Relaxed surfaces of ZnCu2GeSe4 (I-42m)

Miller indices refer to the conventional cell with roughly a = 5.6 Å, c = 11.1 Å. A slab's termination, or an adsorbate's site, needn't be the most stable one. Unless it was free, the lattice is the bulk crystal's, which may come from another functional.

A (001) slab with O added as an adsorbate (4 Cu, 2 Ge, 1 O, 8 Se and 2 Zn atoms), relaxed in r2SCAN with the first 11 atoms held:
17
Lattice="5.5795 0 0 0 5.5795 0 0 0 25.328" pbc="T T F"
Cu 0 2.79 6.93
Se 1.505 1.169 7.138
Se 4.074 4.41 7.138
Ge 0 0 8.627
Zn 2.79 2.79 8.56
Se 4.225 1.393 10.065
Se 1.354 4.186 10.065
Cu 2.79 0 11.367
Cu 0 2.79 11.461
Se 1.436 1.397 12.763
Se 4.144 4.183 12.763
O 1.224 0.191 14.046
Ge 2.739 2.818 14.285
Zn 5.152 5.119 14.808
Cu 2.495 5.391 15.642
Se 4.014 1.453 15.833
Se 1.168 3.561 15.988

A (001) slab with O added as an adsorbate (4 Cu, 2 Ge, 1 O, 8 Se and 2 Zn atoms), relaxed in r2SCAN with the first 11 atoms held:
17
Lattice="5.5795 0 0 0 5.5795 0 0 0 25.328" pbc="T T F"
Cu 0 2.79 6.93
Se 1.505 1.169 7.138
Se 4.074 4.41 7.138
Ge 0 0 8.627
Zn 2.79 2.79 8.56
Se 4.225 1.393 10.065
Se 1.354 4.186 10.065
Cu 2.79 0 11.367
Cu 0 2.79 11.461
Se 1.436 1.397 12.763
Se 4.144 4.183 12.763
Ge 2.809 2.781 14.193
Zn 0.034 5.527 14.254
Se 4.522 1.766 15.661
Se 1.31 3.927 15.67
Cu 2.68 5.397 16.498
O 3.753 1.131 17.102

A (001) slab with S added as an adsorbate (4 Cu, 2 Ge, 1 S, 8 Se and 2 Zn atoms), relaxed in r2SCAN with the first 11 atoms held:
17
Lattice="5.5795 0 0 0 5.5795 0 0 0 25.328" pbc="T T F"
Cu 0 2.79 6.93
Se 1.505 1.169 7.138
Se 4.074 4.41 7.138
Ge 0 0 8.627
Zn 2.79 2.79 8.56
Se 4.225 1.393 10.065
Se 1.354 4.186 10.065
Cu 2.79 0 11.367
Cu 0 2.79 11.461
Se 1.436 1.397 12.763
Se 4.144 4.183 12.763
Ge 2.797 2.797 14.211
Zn 0.121 5.421 14.23
Se 4.589 1.74 15.495
Se 1.411 3.997 15.753
Cu 2.823 5.448 16.671
S 3.977 1.356 17.587

A (001) slab with S added as an adsorbate (4 Cu, 2 Ge, 1 S, 8 Se and 2 Zn atoms, net moment 2 μB), relaxed in r2SCAN with the first 11 atoms held:
17
Lattice="5.5795 0 0 0 5.5795 0 0 0 25.328" pbc="T T F"
Cu 0 2.79 6.93
Se 1.505 1.169 7.138
Se 4.074 4.41 7.138
Ge 0 0 8.627
Zn 2.79 2.79 8.56
Se 4.225 1.393 10.065
Se 1.354 4.186 10.065
Cu 2.79 0 11.367
Cu 0 2.79 11.461
Se 1.436 1.397 12.763
Se 4.144 4.183 12.763
Ge 2.774 2.786 14.208
Zn 0.001 0.021 14.25
Se 4.196 1.522 15.658
Se 1.378 4.111 15.658
Cu 3.383 5.068 16.522
S 4.684 4.001 17.756

A (001) slab (4 Cu, 2 Ge, 8 Se and 2 Zn atoms), relaxed in r2SCAN with the first 11 atoms held:
16
Lattice="5.5795 0 0 0 5.5795 0 0 0 25.328" pbc="T T F"
Cu 0 2.79 6.93
Se 1.505 1.169 7.138
Se 4.074 4.41 7.138
Ge 0 0 8.627
Zn 2.79 2.79 8.56
Se 4.225 1.393 10.065
Se 1.354 4.186 10.065
Cu 2.79 0 11.367
Cu 0 2.79 11.461
Se 1.436 1.397 12.763
Se 4.144 4.183 12.763
Ge 2.789 2.791 14.197
Zn 5.576 0.001 14.265
Se 4.293 1.624 15.685
Se 1.286 3.962 15.686
Cu 2.779 0.014 15.889
